Relaxed surfaces of Mg17Al11Si (Cm)

Miller indices refer to the conventional cell with roughly a = 10.5 Å, b = 14.9 Å, c = 9.1 Å, beta = 125.2°. A slab's termination, or an adsorbate's site, needn't be the most stable one. Unless it was free, the lattice is the bulk crystal's, which may come from another functional.

A (11-1) slab with H added as an adsorbate (Al11HMg17Si), relaxed in RPBE with the first 18 atoms held:
30
Lattice="9.174 0 0 -3.0829 8.6705 0 0 0 20.2693" pbc="T T F"
Mg 3.974 1.63 5.938
Mg 0.153 4.262 5.979
Al -1.454 8.626 6.17
Si 8.585 1.549 6.349
Mg 1.42 7.23 6.343
Mg 5.059 7.228 6.301
Mg 6.26 3.801 6.357
Mg 3.263 4.689 6.53
Al 6.337 0.795 7.454
Al -1.427 6.23 7.454
Al 1.654 2.36 7.559
Mg 0 0.002 8.883
Mg 3.16 0.002 8.883
Mg 4.559 2.738 8.88
Mg 8.107 2.998 8.876
Mg 1.04 5.231 8.891
Al 5.503 5.5 8.894
Al 3.3 7.083 8.871
Al 1.71 2.422 10.229
Al 6.33 0.812 10.25
Al -1.379 6.243 10.287
Mg 3.359 4.713 11.2
Mg 6.351 3.76 11.368
Mg 1.468 7.237 11.403
Al 8.581 1.583 11.548
Mg 5.048 7.277 11.459
Al -1.395 8.626 11.553
Mg 4.025 1.637 11.785
Mg 0.205 4.351 11.811
H 4.642 3.433 12.386

A (11-1) slab with H added as an adsorbate (Al11HMg17Si), relaxed in RPBE with the first 18 atoms held:
30
Lattice="9.174 0 0 -3.0829 8.6705 0 0 0 20.2693" pbc="T T F"
Mg 4.018 1.653 5.941
Mg 0.188 4.345 5.955
Al 8.571 1.569 6.208
Al -1.388 8.614 6.186
Mg 6.314 3.796 6.335
Mg 5.081 7.23 6.302
Mg 1.431 7.251 6.342
Mg 3.314 4.699 6.546
Al 6.328 0.788 7.5
Al 1.687 2.391 7.537
Al -1.397 6.243 7.5
Mg 0 0.002 8.887
Mg 3.16 0.002 8.886
Mg 4.559 2.738 8.89
Mg 8.107 2.998 8.894
Mg 1.04 5.231 8.878
Al 5.503 5.5 8.876
Al 3.3 7.083 8.898
Al 1.67 2.429 10.206
Al 6.329 0.806 10.341
Al -1.409 6.25 10.303
Mg 3.242 4.754 11.251
Si 8.595 1.577 11.375
Mg 6.232 3.849 11.394
Mg 1.368 7.258 11.399
Mg 5.103 7.231 11.461
Al -1.452 8.664 11.558
Mg 3.969 1.666 11.832
Mg 0.15 4.299 11.768
H 1.603 5.528 12.424

A (11-1) slab with H added as an adsorbate (Al11HMg17Si), relaxed in RPBE with the first 18 atoms held:
30
Lattice="9.174 0 0 -3.0829 8.6705 0 0 0 20.2693" pbc="T T F"
Mg 4.018 1.653 5.941
Mg 0.188 4.345 5.955
Al 8.571 1.569 6.208
Al -1.388 8.614 6.186
Mg 6.314 3.796 6.335
Mg 5.081 7.23 6.302
Mg 1.431 7.251 6.342
Mg 3.314 4.699 6.546
Al 6.328 0.788 7.5
Al 1.687 2.391 7.537
Al -1.397 6.243 7.5
Mg 0 0.002 8.887
Mg 3.16 0.002 8.886
Mg 4.559 2.738 8.89
Mg 8.107 2.998 8.894
Mg 1.04 5.231 8.878
Al 5.503 5.5 8.876
Al 3.3 7.083 8.898
Al 1.711 2.394 10.206
Al 6.337 0.817 10.292
Al -1.419 6.222 10.357
Mg 3.331 4.706 11.229
Si 8.606 1.572 11.379
Mg 6.315 3.757 11.356
Mg 1.461 7.22 11.424
Mg 5.046 7.284 11.461
Al -1.436 8.646 11.56
Mg 4 1.646 11.815
Mg 0.198 4.272 11.788
H 4.664 3.443 12.434

A (11-1) slab with H added as an adsorbate (Al11HMg17Si), relaxed in RPBE with the first 18 atoms held:
30
Lattice="9.174 0 0 -3.0829 8.6705 0 0 0 20.2693" pbc="T T F"
Mg 4.018 1.653 5.941
Mg 0.188 4.345 5.955
Al 8.571 1.569 6.208
Al -1.388 8.614 6.186
Mg 6.314 3.796 6.335
Mg 5.081 7.23 6.302
Mg 1.431 7.251 6.342
Mg 3.314 4.699 6.546
Al 6.328 0.788 7.5
Al 1.687 2.391 7.537
Al -1.397 6.243 7.5
Mg 0 0.002 8.887
Mg 3.16 0.002 8.886
Mg 4.559 2.738 8.89
Mg 8.107 2.998 8.894
Mg 1.04 5.231 8.878
Al 5.503 5.5 8.876
Al 3.3 7.083 8.898
Al 1.661 2.383 10.238
Al 6.321 0.801 10.323
Al -1.429 6.223 10.31
Mg 3.231 4.711 11.251
Si 8.645 1.435 11.381
Mg 6.18 3.905 11.359
Mg 1.432 7.243 11.416
Mg 5.064 7.169 11.453
Al -1.411 8.607 11.541
Mg 3.989 1.65 11.832
Mg 0.158 4.325 11.766
H 8.406 2.136 12.743

A (11-1) slab with O added as an adsorbate (Al11Mg17OSi), relaxed in RPBE with the first 18 atoms held:
30
Lattice="9.174 0 0 -3.0829 8.6705 0 0 0 20.2693" pbc="T T F"
Mg 3.974 1.63 5.938
Mg 0.153 4.262 5.979
Al -1.454 8.626 6.17
Si 8.585 1.549 6.349
Mg 1.42 7.23 6.343
Mg 5.059 7.228 6.301
Mg 6.26 3.801 6.357
Mg 3.263 4.689 6.53
Al 6.337 0.795 7.454
Al -1.427 6.23 7.454
Al 1.654 2.36 7.559
Mg 0 0.002 8.883
Mg 3.16 0.002 8.883
Mg 4.559 2.738 8.88
Mg 8.107 2.998 8.876
Mg 1.04 5.231 8.891
Al 5.503 5.5 8.894
Al 3.3 7.083 8.871
Al 6.353 0.791 10.242
Al 1.713 2.409 10.217
Al -1.398 6.239 10.256
Mg 3.302 4.761 11.18
Mg 6.318 3.822 11.395
Mg 5.08 7.241 11.459
Al -0.55 1.547 11.558
Mg 1.406 7.306 11.589
Al -1.356 8.615 11.574
Mg 4.07 1.701 11.835
Mg 0.194 4.341 11.775
O 0.206 8.666 12.462

A (11-1) slab with O added as an adsorbate (Al11Mg17OSi), relaxed in RPBE with the first 18 atoms held:
30
Lattice="9.174 0 0 -3.0829 8.6705 0 0 0 20.2693" pbc="T T F"
Mg 4.018 1.653 5.941
Mg 0.188 4.345 5.955
Al 8.571 1.569 6.208
Al -1.388 8.614 6.186
Mg 6.314 3.796 6.335
Mg 5.081 7.23 6.302
Mg 1.431 7.251 6.342
Mg 3.314 4.699 6.546
Al 6.328 0.788 7.5
Al 1.687 2.391 7.537
Al -1.397 6.243 7.5
Mg 0 0.002 8.887
Mg 3.16 0.002 8.886
Mg 4.559 2.738 8.89
Mg 8.107 2.998 8.894
Mg 1.04 5.231 8.878
Al 5.503 5.5 8.876
Al 3.3 7.083 8.898
Al 1.699 2.362 10.191
Al 6.36 0.803 10.301
Al -1.428 6.186 10.297
Mg 3.239 4.744 11.211
Si -0.493 1.471 11.398
Mg 6.238 3.818 11.362
Mg 5.054 7.222 11.445
Al -1.396 8.593 11.537
Mg 1.348 7.269 11.61
Mg 0.152 4.221 11.75
Mg 4.017 1.665 11.846
O 0.134 8.633 12.476

A (11-1) slab with O added as an adsorbate (Al11Mg17OSi), relaxed in RPBE with the first 18 atoms held:
30
Lattice="9.174 0 0 -3.0829 8.6705 0 0 0 20.2693" pbc="T T F"
Mg 3.974 1.63 5.938
Mg 0.153 4.262 5.979
Al -1.454 8.626 6.17
Si 8.585 1.549 6.349
Mg 1.42 7.23 6.343
Mg 5.059 7.228 6.301
Mg 6.26 3.801 6.357
Mg 3.263 4.689 6.53
Al 6.337 0.795 7.454
Al -1.427 6.23 7.454
Al 1.654 2.36 7.559
Mg 0 0.002 8.883
Mg 3.16 0.002 8.883
Mg 4.559 2.738 8.88
Mg 8.107 2.998 8.876
Mg 1.04 5.231 8.891
Al 5.503 5.5 8.894
Al 3.3 7.083 8.871
Al 6.333 0.803 10.248
Al 1.694 2.41 10.236
Al -1.385 6.257 10.245
Mg 3.328 4.726 11.158
Mg 6.31 3.814 11.417
Mg 1.456 7.26 11.416
Mg 5.074 7.237 11.524
Al 8.548 1.594 11.591
Al -1.353 8.605 11.609
Mg 4.032 1.664 11.814
Mg 0.192 4.362 11.795
O 0.063 0.078 12.38

A (001) slab with H added as an adsorbate (Al11HMg17Si), relaxed in RPBE with the first 18 atoms held:
30
Lattice="9.2022 0 0 -3.0851 8.6697 0 0 0 20.2309" pbc="T T F"
Mg 3.983 1.663 5.97
Mg 0.231 4.31 5.97
Al 8.619 1.582 6.146
Al -1.399 8.65 6.146
Mg 6.337 3.785 6.325
Mg 1.442 7.239 6.325
Mg 5.104 7.234 6.298
Mg 3.303 4.681 6.603
Al 6.36 0.766 7.469
Si 1.656 2.347 7.532
Al -1.41 6.249 7.469
Mg 0.002 0.003 8.858
Mg 3.183 0.01 8.856
Mg 4.594 2.742 8.877
Mg -1.057 3.002 8.856
Mg 1.043 5.247 8.877
Al 5.541 5.496 8.864
Al 3.321 7.063 8.864
Al 1.691 2.431 10.103
Al 6.345 0.773 10.294
Al -1.387 6.246 10.254
Mg 3.313 4.751 11.147
Mg 6.328 3.807 11.408
Mg 5.15 7.238 11.435
Mg 1.39 7.276 11.376
Al 1.69 0.003 11.499
Al 8.617 1.591 11.512
Mg 4.002 1.672 11.771
Mg 0.198 4.335 11.753
H 1.687 5.535 12.345

A (001) slab with H added as an adsorbate (Al11HMg17Si), relaxed in RPBE with the first 18 atoms held:
30
Lattice="9.2022 0 0 -3.0851 8.6697 0 0 0 20.2309" pbc="T T F"
Mg 4.018 1.664 5.942
Mg 0.221 4.343 5.942
Al 8.624 1.591 6.198
Al -1.392 8.658 6.198
Mg 6.357 3.78 6.304
Mg 1.43 7.257 6.304
Mg 5.117 7.252 6.288
Mg 3.326 4.714 6.554
Al 6.357 0.77 7.462
Al -1.406 6.247 7.462
Al 1.705 2.417 7.61
Mg 0.002 0.003 8.873
Mg 3.183 0.01 8.875
Mg 4.594 2.742 8.854
Mg -1.057 3.002 8.875
Mg 1.043 5.247 8.854
Al 5.541 5.496 8.867
Al 3.321 7.063 8.867
Si 1.669 2.364 10.207
Al 6.341 0.743 10.271
Al -1.426 6.222 10.271
Mg 3.365 4.769 11.14
Mg 6.393 3.692 11.367
Mg 1.335 7.26 11.367
Mg 5.144 7.291 11.442
Al 8.629 1.601 11.53
Al -1.385 8.667 11.529
Mg 3.983 1.692 11.759
Mg 0.261 4.32 11.76
H 4.223 5.989 12.388

A (001) slab with O added as an adsorbate (Al11Mg17OSi), relaxed in RPBE with the first 18 atoms held:
30
Lattice="9.2022 0 0 -3.0851 8.6697 0 0 0 20.2309" pbc="T T F"
Mg 4.018 1.664 5.942
Mg 0.221 4.343 5.942
Al 8.624 1.591 6.198
Al -1.392 8.658 6.198
Mg 6.357 3.78 6.304
Mg 1.43 7.257 6.304
Mg 5.117 7.252 6.288
Mg 3.326 4.714 6.554
Al 6.357 0.77 7.462
Al -1.406 6.247 7.462
Al 1.705 2.417 7.61
Mg 0.002 0.003 8.873
Mg 3.183 0.01 8.875
Mg 4.594 2.742 8.854
Mg -1.057 3.002 8.875
Mg 1.043 5.247 8.854
Al 5.541 5.496 8.867
Al 3.321 7.063 8.867
Al 6.332 0.765 10.243
Si 1.625 2.38 10.211
Al -1.406 6.251 10.23
Mg 3.361 4.692 11.101
Mg 1.446 7.246 11.365
Mg 5.113 7.231 11.426
Al 8.595 1.581 11.534
Al -1.437 8.662 11.546
Mg 6.406 3.738 11.559
Mg 3.955 1.661 11.726
Mg 0.255 4.365 11.769
O -1.091 3.07 12.411

A (001) slab with O added as an adsorbate (Al11Mg17OSi), relaxed in RPBE with the first 18 atoms held:
30
Lattice="9.2022 0 0 -3.0851 8.6697 0 0 0 20.2309" pbc="T T F"
Mg 3.983 1.663 5.97
Mg 0.231 4.31 5.97
Al 8.619 1.582 6.146
Al -1.399 8.65 6.146
Mg 6.337 3.785 6.325
Mg 1.442 7.239 6.325
Mg 5.104 7.234 6.298
Mg 3.303 4.681 6.603
Al 6.36 0.766 7.469
Si 1.656 2.347 7.532
Al -1.41 6.249 7.469
Mg 0.002 0.003 8.858
Mg 3.183 0.01 8.856
Mg 4.594 2.742 8.877
Mg -1.057 3.002 8.856
Mg 1.043 5.247 8.877
Al 5.541 5.496 8.864
Al 3.321 7.063 8.864
Al 1.684 2.405 10.094
Al 6.342 0.756 10.25
Al -1.409 6.255 10.245
Mg 3.372 4.707 11.141
Mg 5.118 7.228 11.435
Mg 1.447 7.252 11.382
Al 1.646 0.007 11.517
Al 8.592 1.584 11.527
Mg 6.418 3.753 11.572
Mg 3.995 1.647 11.742
Mg 0.241 4.382 11.779
O -1.091 3.068 12.42

A (001) slab with O added as an adsorbate (Al11Mg17OSi), relaxed in RPBE with the first 18 atoms held:
30
Lattice="9.2022 0 0 -3.0851 8.6697 0 0 0 20.2309" pbc="T T F"
Mg 4.018 1.664 5.942
Mg 0.221 4.343 5.942
Al 8.624 1.591 6.198
Al -1.392 8.658 6.198
Mg 6.357 3.78 6.304
Mg 1.43 7.257 6.304
Mg 5.117 7.252 6.288
Mg 3.326 4.714 6.554
Al 6.357 0.77 7.462
Al -1.406 6.247 7.462
Al 1.705 2.417 7.61
Mg 0.002 0.003 8.873
Mg 3.183 0.01 8.875
Mg 4.594 2.742 8.854
Mg -1.057 3.002 8.875
Mg 1.043 5.247 8.854
Al 5.541 5.496 8.867
Al 3.321 7.063 8.867
Si 1.66 2.367 10.187
Al -1.397 6.243 10.228
Al 6.348 0.748 10.276
Mg 3.278 4.702 11.307
Mg 6.328 3.797 11.39
Mg 5.188 7.257 11.389
Al 1.696 0.008 11.532
Al 8.614 1.595 11.521
Mg 1.406 7.273 11.488
Mg 3.991 1.674 11.738
Mg 0.254 4.329 11.816
O 1.745 5.506 12.197
